Relaxed crystal structures

Ge4SbTe5 (Immm), relaxed in r2SCAN+rVV10:
{"group": "Immm", "cell": {"a": 4.187, "b": 5.997, "c": 21.494}, "sites": [["Ge", "4i", 0, 0, 0.202], ["Ge", "4i", 0, 0, 0.3975], ["Sb", "2a", 0, 0, 0], ["Te", "2d", 0.5, 0, 0.5], ["Te", "4j", 0.5, 0, 0.1067], ["Te", "4j", 0.5, 0, 0.3016]]}

Ge4AsTe5 (Immm), relaxed in r2SCAN+rVV10:
{"group": "Immm", "cell": {"a": 4.209, "b": 5.943, "c": 20.666}, "sites": [["Ge", "4i", 0, 0, 0.2001], ["Ge", "4i", 0, 0, 0.4002], ["As", "2a", 0, 0, 0], ["Te", "2d", 0.5, 0, 0.5], ["Te", "4j", 0.5, 0, 0.0988], ["Te", "4j", 0.5, 0, 0.2989]]}

SbSi4Te5 (Immm), relaxed in r2SCAN+rVV10:
{"group": "Immm", "cell": {"a": 4.053, "b": 5.858, "c": 21.334}, "sites": [["Si", "4i", 0, 0, 0.2022], ["Si", "4i", 0, 0, 0.3963], ["Sb", "2a", 0, 0, 0], ["Te", "2d", 0.5, 0, 0.5], ["Te", "4j", 0.5, 0, 0.1117], ["Te", "4j", 0.5, 0, 0.3029]]}

BiGe4Te5 (Immm), relaxed in r2SCAN+rVV10:
{"group": "Immm", "cell": {"a": 4.155, "b": 6.024, "c": 22.008}, "sites": [["Ge", "4i", 0, 0, 0.2031], ["Ge", "4i", 0, 0, 0.3963], ["Bi", "2a", 0, 0, 0], ["Te", "2d", 0.5, 0, 0.5], ["Te", "4j", 0.5, 0, 0.1104], ["Te", "4j", 0.5, 0, 0.3028]]}

Ge4SbSe5 (Immm), relaxed in r2SCAN+rVV10:
{"group": "Immm", "cell": {"a": 3.851, "b": 5.637, "c": 20.924}, "sites": [["Ge", "4i", 0, 0, 0.2013], ["Ge", "4i", 0, 0, 0.3954], ["Sb", "2a", 0, 0, 0], ["Se", "2d", 0.5, 0, 0.5], ["Se", "4j", 0.5, 0, 0.1093], ["Se", "4j", 0.5, 0, 0.303]]}

Si4AsTe5 (Immm), relaxed in r2SCAN+rVV10:
{"group": "Immm", "cell": {"a": 4.026, "b": 5.744, "c": 20.707}, "sites": [["Si", "4i", 0, 0, 0.199], ["Si", "4i", 0, 0, 0.3989], ["As", "2a", 0, 0, 0], ["Te", "2d", 0.5, 0, 0.5], ["Te", "4j", 0.5, 0, 0.1055], ["Te", "4j", 0.5, 0, 0.3025]]}
